Relaxed structures: Fd-3m CoAl2O4(110) on P-4m2 Si3Ge(112) [diamond structure (110)]

1 cell of CoAl2O4(110) on 1 of Si3Ge(112), with [1-10] along [1-10]; the film is strained by −3.9% and −4.1% in the plane and +3.0% along its normal. The learned potential PET-MAD placed the film on the substrate, for up to three pairs of terminations. DFT then relaxed up to 6 Å on each side of the interface, with the rest of the substrate held and the rest of the film rigid, and the same atoms of each slab alone.

The interface (28 Al, 14 Co, 12 Ge, 4 H, 56 O and 36 Si atoms), relaxed in r2SCAN+rVV10:
150
Lattice="5.4703 0 0 0 7.7543 0 0 0 60.48" pbc="T T F"
H 0.528 3.796 7.849
H 3.625 5.804 7.833
H 3.58 1.839 7.863
H 0.485 7.722 7.876
Si 2.723 1.865 9.09
Si 1.407 3.798 9.056
Ge 2.717 5.775 9.073
Si 1.353 7.719 9.092
Si 4.115 1.853 10.977
Ge 0.006 3.818 10.985
Si 4.096 5.774 11.012
Si 5.467 7.686 11.004
Ge 2.735 1.874 12.928
Si 2.737 5.747 12.933
Si 1.374 7.663 12.909
Si 1.366 3.836 12.951
Si 4.103 5.724 14.846
Si 4.103 1.885 14.884
Si 0 3.805 14.865
Ge 0 7.682 14.865
Si 2.735 1.875 16.804
Si 1.368 3.794 16.784
Ge 2.735 5.752 16.804
Si 1.368 7.71 16.823
Si 4.103 1.865 18.723
Ge 0 3.823 18.742
Si 0 7.7 18.742
Si 4.103 5.781 18.761
Ge 2.735 1.893 20.681
Si 1.368 3.851 20.7
Si 2.735 5.77 20.681
Si 1.368 7.69 20.661
Si 4.103 1.922 22.639
Si 0 3.841 22.619
Si 4.103 5.76 22.6
Ge 0 7.718 22.619
Si 1.368 3.831 24.538
Si 2.735 1.911 24.558
Ge 2.735 5.789 24.558
Si 1.368 7.746 24.577
Si 4.1 1.877 26.46
Ge 0.003 3.832 26.511
Si 4.11 5.8 26.52
Si 0.004 7.721 26.508
Ge 2.753 1.849 28.419
Si 2.698 5.786 28.416
Si 1.393 3.843 28.466
Si 1.317 7.687 28.47
Si 4.171 5.88 30.235
Si 4.261 1.877 30.269
Si 0.121 3.824 30.461
Ge 0.226 7.642 30.643
O 3.157 2.34 31.517
O 3.229 5.897 31.808
Al 3.152 4.034 31.981
Co 0.423 3.049 32.93
Co 3.129 1.33 33.184
O 1.894 4.285 33.24
O 4.381 4.247 33.3
Al 1.81 6.192 33.25
Al 4.46 6.153 33.332
O 1.694 0.185 33.359
O 4.57 0.158 33.352
O 0.415 6.152 34.414
O 3.115 5.976 34.518
Al 0.396 0.341 34.62
O 0.391 2.191 34.803
Al 3.124 4.158 34.756
O 3.121 2.335 34.874
O 4.661 0.372 36.148
Al 1.747 2.232 36.137
Al 4.501 2.233 36.133
Co 0.391 5.254 36.142
O 1.588 0.373 36.155
O 1.901 4.106 36.17
O 4.345 4.109 36.175
Co 3.123 7.026 36.162
O 0.387 2.156 37.425
O 3.123 2.319 37.423
Al 0.388 0.299 37.62
Al 3.123 4.176 37.621
O 3.122 6.035 37.816
O 0.388 6.195 37.816
O 1.596 0.236 39.09
O 4.65 0.238 39.09
Co 3.122 1.358 39.089
Co 0.387 3.117 39.09
O 1.915 4.237 39.089
O 4.332 4.24 39.089
Al 1.755 6.114 39.09
Al 4.49 6.116 39.089
O 3.122 6.034 40.363
O 0.388 6.196 40.362
Al 0.388 0.299 40.559
Al 3.124 4.176 40.558
O 0.387 2.157 40.754
O 3.123 2.318 40.755
O 1.596 0.363 42.027
O 4.65 0.36 42.028
Al 1.755 2.239 42.028
Al 4.49 2.237 42.028
O 1.915 4.115 42.029
O 4.331 4.113 42.029
Co 0.387 5.235 42.027
Co 3.122 6.994 42.028
O 0.387 2.156 43.302
O 3.123 2.319 43.301
Al 0.388 0.299 43.497
Al 3.123 4.176 43.498
O 3.122 6.035 43.693
O 0.388 6.195 43.693
O 1.596 0.236 44.967
O 4.65 0.238 44.967
Co 3.122 1.358 44.966
Co 0.387 3.117 44.967
O 1.915 4.237 44.966
O 4.332 4.24 44.966
Al 1.755 6.114 44.967
Al 4.49 6.116 44.966
O 3.122 6.034 46.24
O 0.388 6.196 46.239
Al 0.388 0.299 46.436
Al 3.124 4.176 46.435
O 0.387 2.157 46.631
O 3.123 2.318 46.632
Co 3.122 7.068 47.843
O 1.583 0.37 47.902
O 4.663 0.369 47.901
Al 1.768 2.221 47.913
Al 4.477 2.219 47.914
O 1.888 4.11 47.877
O 4.356 4.109 47.875
Co 0.387 5.271 47.919
O 0.387 2.164 49.175
O 3.122 2.348 49.212
Al 3.122 4.158 49.275
O 3.118 5.985 49.436
Al 0.39 0.349 49.466
O 0.391 6.198 49.652
Co 0.381 3.137 50.739
Al 1.865 6.247 50.724
Al 4.38 6.248 50.713
O 1.675 0.233 50.767
O 4.571 0.232 50.758
O 1.827 4.327 50.808
O 4.412 4.333 50.786
Co 3.125 1.357 51.298
Al 3.13 4.193 52.047
O 3.127 5.991 52.082
O 3.162 2.64 52.677

The strained slab of Fd-3m CoAl2O4(110) alone (28 Al, 14 Co and 56 O atoms), relaxed in r2SCAN+rVV10:
98
Lattice="5.4703 0 0 0 7.7543 0 0 0 34.56" pbc="T T F"
O 3.136 2.616 6.629
O 3.125 5.974 7.204
Al 3.126 4.175 7.257
Co 3.125 1.409 8.086
O 1.679 0.245 8.537
O 4.57 0.245 8.539
Co 0.387 3.04 8.46
O 1.817 4.31 8.5
O 4.431 4.312 8.505
Al 1.864 6.247 8.553
Al 4.383 6.247 8.555
O 0.39 6.209 9.624
Al 0.39 0.347 9.84
O 3.123 5.981 9.831
Al 3.124 4.153 10.007
O 0.389 2.167 10.128
O 3.124 2.335 10.085
O 1.585 0.364 11.398
O 4.663 0.364 11.398
Al 1.766 2.218 11.39
Al 4.482 2.218 11.39
O 1.895 4.103 11.422
O 4.353 4.103 11.422
Co 0.389 5.274 11.362
Co 3.124 7.041 11.446
O 0.388 2.147 12.676
O 3.124 2.309 12.675
Al 0.389 0.29 12.871
Al 3.124 4.167 12.872
O 3.123 6.026 13.067
O 0.389 6.186 13.068
O 1.597 0.227 14.341
O 4.651 0.229 14.341
Co 3.123 1.349 14.34
Co 0.388 3.108 14.341
O 1.916 4.228 14.34
O 4.332 4.231 14.34
Al 1.756 6.105 14.341
Al 4.491 6.107 14.34
O 3.123 6.024 15.614
O 0.388 6.187 15.613
Al 0.389 0.29 15.81
Al 3.125 4.167 15.81
O 0.388 2.148 16.006
O 3.124 2.309 16.006
O 1.597 0.353 17.279
O 4.651 0.351 17.279
Al 1.756 2.229 17.279
Al 4.491 2.228 17.279
O 1.916 4.106 17.28
O 4.332 4.104 17.28
Co 0.388 5.226 17.279
Co 3.123 6.985 17.279
O 0.388 2.147 18.553
O 3.124 2.309 18.552
Al 0.389 0.29 18.748
Al 3.124 4.167 18.749
O 3.123 6.026 18.944
O 0.389 6.186 18.945
O 1.597 0.227 20.218
O 4.651 0.229 20.218
Co 3.123 1.349 20.217
Co 0.388 3.108 20.218
O 1.916 4.228 20.217
O 4.332 4.231 20.217
Al 1.756 6.105 20.218
Al 4.491 6.107 20.217
O 3.123 6.024 21.491
O 0.388 6.187 21.49
Al 0.389 0.29 21.687
Al 3.125 4.167 21.687
O 0.388 2.148 21.883
O 3.124 2.309 21.883
O 1.889 4.101 23.128
O 4.357 4.1 23.127
Co 3.123 7.059 23.095
O 1.584 0.361 23.153
O 4.664 0.36 23.152
Al 1.769 2.212 23.165
Al 4.478 2.21 23.166
Co 0.388 5.262 23.17
O 0.388 2.154 24.426
O 3.123 2.339 24.463
Al 3.123 4.149 24.527
Al 0.391 0.34 24.718
O 3.119 5.976 24.687
O 0.392 6.189 24.903
O 1.676 0.224 26.018
O 4.572 0.223 26.009
Co 0.382 3.128 25.99
O 4.413 4.324 26.037
Al 1.866 6.238 25.975
Al 4.381 6.239 25.964
O 1.827 4.318 26.059
Co 3.126 1.348 26.549
Al 3.131 4.184 27.298
O 3.128 5.982 27.333
O 3.163 2.631 27.928
